Relaxed structures from a DFT study of Ta(NMe2)5 adsorbed on bare Ru(0001)

They can include metastable forms and reference structures, such as a clean host or a free molecule. Learned potentials proposed many of the starting structures, and made any amorphous part.

A slab (C10H30N5Ru64Ta), relaxed in vdW-DF2 with the first 32 atoms held:
110
Lattice="11.1785 0 0 -5.5893 9.6809 0 0 0 31.086" pbc="T T F"
Ru 0 1.613 5.181
Ru 2.795 1.613 5.181
Ru 5.589 1.613 5.181
Ru 8.384 1.613 5.181
Ru -1.398 4.034 5.181
Ru 1.398 4.034 5.181
Ru 4.191 4.034 5.181
Ru 6.987 4.034 5.181
Ru -2.795 6.455 5.181
Ru 0 6.455 5.181
Ru 2.795 6.455 5.181
Ru 5.589 6.455 5.181
Ru -4.191 8.874 5.181
Ru -1.398 8.874 5.181
Ru 1.398 8.874 5.181
Ru 4.191 8.874 5.181
Ru 1.398 0.807 7.384
Ru 4.191 0.807 7.384
Ru 6.987 0.807 7.384
Ru 9.782 0.807 7.384
Ru 0 3.227 7.384
Ru 2.795 3.227 7.384
Ru 5.589 3.227 7.384
Ru 8.384 3.227 7.384
Ru -1.398 5.647 7.384
Ru 1.398 5.647 7.384
Ru 4.191 5.647 7.384
Ru 6.987 5.647 7.384
Ru -2.795 8.068 7.384
Ru 0 8.068 7.384
Ru 2.795 8.068 7.384
Ru 5.589 8.068 7.384
Ru 0.01 1.611 9.568
Ru 2.825 1.622 9.61
Ru 5.575 1.621 9.571
Ru 8.409 1.621 9.563
Ru -1.388 4.03 9.566
Ru 1.423 4.047 9.612
Ru 4.171 4.038 9.609
Ru 6.986 4.027 9.561
Ru -2.792 6.444 9.573
Ru 2.797 6.433 9.588
Ru 5.583 6.438 9.577
Ru 0.024 6.453 9.558
Ru 1.4 8.849 9.568
Ru -4.192 8.877 9.58
Ru -1.378 8.879 9.574
Ru 4.194 8.874 9.561
Ru 7.05 0.851 11.643
Ru 1.383 0.779 11.671
Ru 9.799 0.819 11.679
Ru -0.03 3.209 11.673
Ru 5.621 3.215 11.678
Ru 8.382 3.225 11.677
Ru -1.388 5.63 11.666
Ru 7.012 5.629 11.665
Ru -2.846 8.036 11.653
Ru 2.775 8.088 11.674
Ru 5.597 8.097 11.665
Ru 4.242 0.729 11.787
Ru 4.224 5.676 11.847
Ru -0.002 8.106 11.781
Ru 2.779 3.182 11.878
Ru 1.384 5.697 11.897
N -0.604 9.207 13.603
H 6.726 0.756 13.911
H -1.179 5.553 13.852
H 5.183 7.877 14.034
H -2.434 8.141 13.962
N 4.346 5.897 14.091
H 1.745 1.02 14.237
H 3.418 7.838 14.209
H 0.517 2.301 14.286
N 2.547 2.999 14.27
H 5.85 4.365 14.259
H 6.476 6.003 14.258
C 6.105 0.028 14.45
Ta 2.099 5.08 14.364
H -1.649 3.954 14.486
C 4.341 7.334 14.503
C -1.566 8.526 14.51
C 5.645 5.371 14.611
H 3.975 1.512 14.692
C 1.494 2.005 14.654
H 4.648 3.124 14.652
C -1.156 4.905 14.735
H 1.164 8.891 14.772
C 3.79 2.546 14.959
H -1.093 7.68 15.019
N 0.223 4.723 15.199
H 5.726 0.538 15.347
H -1.941 9.215 15.28
H -1.764 5.403 15.508
H 4.458 7.439 15.587
H 1.451 1.9 15.747
H 5.675 5.382 15.707
H 3.674 2.612 16.052
N 2.372 6.047 16.215
H 0.608 7.207 16.201
H -0.48 3.279 16.593
C 0.133 4.19 16.583
H 4.021 4.843 16.8
C 1.493 7.054 16.815
H 2.005 8.025 16.92
H 1.112 3.944 16.988
C 3.402 5.653 17.182
H -0.348 4.913 17.254
H 4.067 6.484 17.468
H 1.167 6.755 17.824
H 2.93 5.294 18.111
